Relaxed crystal structures

HoCrO3 (Pnma), relaxed in r2SCAN+U:
{"group": "Pnma", "cell": {"a": 5.522, "b": 7.515, "c": 5.211}, "sites": [["Ho", "4c", 0.0696, 0.25, 0.4805], ["Cr", "4a", 0, 0, 0], ["O", "4c", 0.4621, 0.25, 0.6105], ["O", "8d", 0.1973, 0.5561, 0.6921]]}

CrNbO4 (P-421m), relaxed in r2SCAN+U:
{"group": "P-42_1m", "cell": {"a": 4.655, "c": 6.032}, "sites": [["Nb", "2c", 0, 0.5, 0.1413], ["Cr", "2c", 0, 0.5, 0.6258], ["O", "4e", 0.3052, 0.8052, 0.1231], ["O", "4e", 0.301, 0.801, 0.6283]]}

CrTaO4 (P-421m), relaxed in r2SCAN+U:
{"group": "P-42_1m", "cell": {"a": 4.651, "c": 6.043}, "sites": [["Ta", "2c", 0, 0.5, 0.14], ["Cr", "2c", 0, 0.5, 0.6247], ["O", "4e", 0.3044, 0.8044, 0.1218], ["O", "4e", 0.3014, 0.8014, 0.6283]]}

CrTiNbO6 (P-421m), relaxed in r2SCAN+U:
{"group": "P-42_1m", "cell": {"a": 4.636, "c": 8.995}, "sites": [["Ti", "2c", 0, 0.5, 0.0838], ["Cr", "2c", 0, 0.5, 0.4152], ["Nb", "2c", 0, 0.5, 0.7412], ["O", "4e", 0.3039, 0.8039, 0.0812], ["O", "4e", 0.3013, 0.8013, 0.4142], ["O", "4e", 0.3058, 0.8058, 0.7539]]}

CrNbO4 (Pbcn), relaxed in r2SCAN+U:
{"group": "Pbcn", "cell": {"a": 4.514, "b": 11.574, "c": 4.868}, "sites": [["Nb", "4c", 0, 0.3283, 0.25], ["Cr", "4c", 0, 0.0645, 0.25], ["O", "8d", 0.2289, 0.1899, 0.4232], ["O", "8d", 0.2576, 0.4388, 0.4163]]}

CrNbO4 (P2/c), relaxed in r2SCAN:
{"group": "P2/c", "cell": {"a": 5.481, "b": 5.479, "c": 5.479, "beta": 119.24}, "sites": [["Nb", "2e", 0, 0.1445, 0.25], ["Cr", "2f", 0.5, 0.6239, 0.25], ["O", "4g", 0.2066, 0.1243, 0.6695], ["O", "4g", 0.2905, 0.3759, 0.3312]]}

CrNbO4 (P2/c), relaxed in r2SCAN+U:
{"group": "P2/c", "cell": {"a": 4.594, "b": 5.578, "c": 5, "beta": 88.94}, "sites": [["Nb", "2e", 0, 0.1783, 0.25], ["Cr", "2f", 0.5, 0.6505, 0.25], ["O", "4g", 0.2272, 0.1145, 0.9206], ["O", "4g", 0.2711, 0.3861, 0.4196]]}

ScCr2Nb3O12 (P2/c), relaxed in r2SCAN:
{"group": "P2/c", "cell": {"a": 14, "b": 5.603, "c": 5.023, "beta": 89.69}, "sites": [["Nb", "2e", 0, 0.1763, 0.25], ["Cr", "4g", 0.1627, 0.6494, 0.2553], ["Nb", "4g", 0.3256, 0.1845, 0.27], ["Sc", "2f", 0.5, 0.6894, 0.25], ["O", "4g", 0.0743, 0.1157, 0.9227], ["O", "4g", 0.0884, 0.3848, 0.4222], ["O", "4g", 0.238, 0.3875, 0.0858], ["O", "4g", 0.2522, 0.1179, 0.5943], ["O", "4g", 0.4025, 0.0996, 0.9526], ["O", "4g", 0.4183, 0.3895, 0.4127]]}

AlCr2Nb3O12 (P2/c), relaxed in r2SCAN:
{"group": "P2/c", "cell": {"a": 13.737, "b": 5.528, "c": 4.95, "beta": 88.58}, "sites": [["Nb", "2e", 0, 0.1826, 0.25], ["Cr", "4g", 0.1686, 0.6527, 0.2503], ["Nb", "4g", 0.3375, 0.1822, 0.25], ["Al", "2f", 0.5, 0.6525, 0.25], ["O", "4g", 0.0765, 0.113, 0.9195], ["O", "4g", 0.0916, 0.3882, 0.4223], ["O", "4g", 0.2452, 0.3863, 0.0802], ["O", "4g", 0.2604, 0.1131, 0.577], ["O", "4g", 0.4131, 0.1217, 0.9105], ["O", "4g", 0.427, 0.3884, 0.4281]]}

CrTiNbO6 (P3), relaxed in r2SCAN:
{"group": "P3", "cell": {"a": 4.935, "c": 4.451}, "sites": [["Nb", "1a", 0, 0, 0.027], ["Cr", "1b", "1/3", "2/3", 0.5059], ["Ti", "1c", "2/3", "1/3", 0.532], ["O", "3d", 0.331, 0.0015, 0.2656], ["O", "3d", 0.9979, 0.6655, 0.7475]]}

CrTiSbO6 (P2/c), relaxed in r2SCAN+U:
{"group": "P2/c", "cell": {"a": 4.399, "b": 8.551, "c": 4.959, "beta": 89.63}, "sites": [["Cr", "2e", 0, 0.0785, 0.25], ["Ti", "2e", 0, 0.408, 0.25], ["Sb", "2f", 0.5, 0.7551, 0.25], ["O", "4g", 0.2442, 0.0834, 0.9175], ["O", "4g", 0.2451, 0.2527, 0.4148], ["O", "4g", 0.242, 0.418, 0.9155]]}
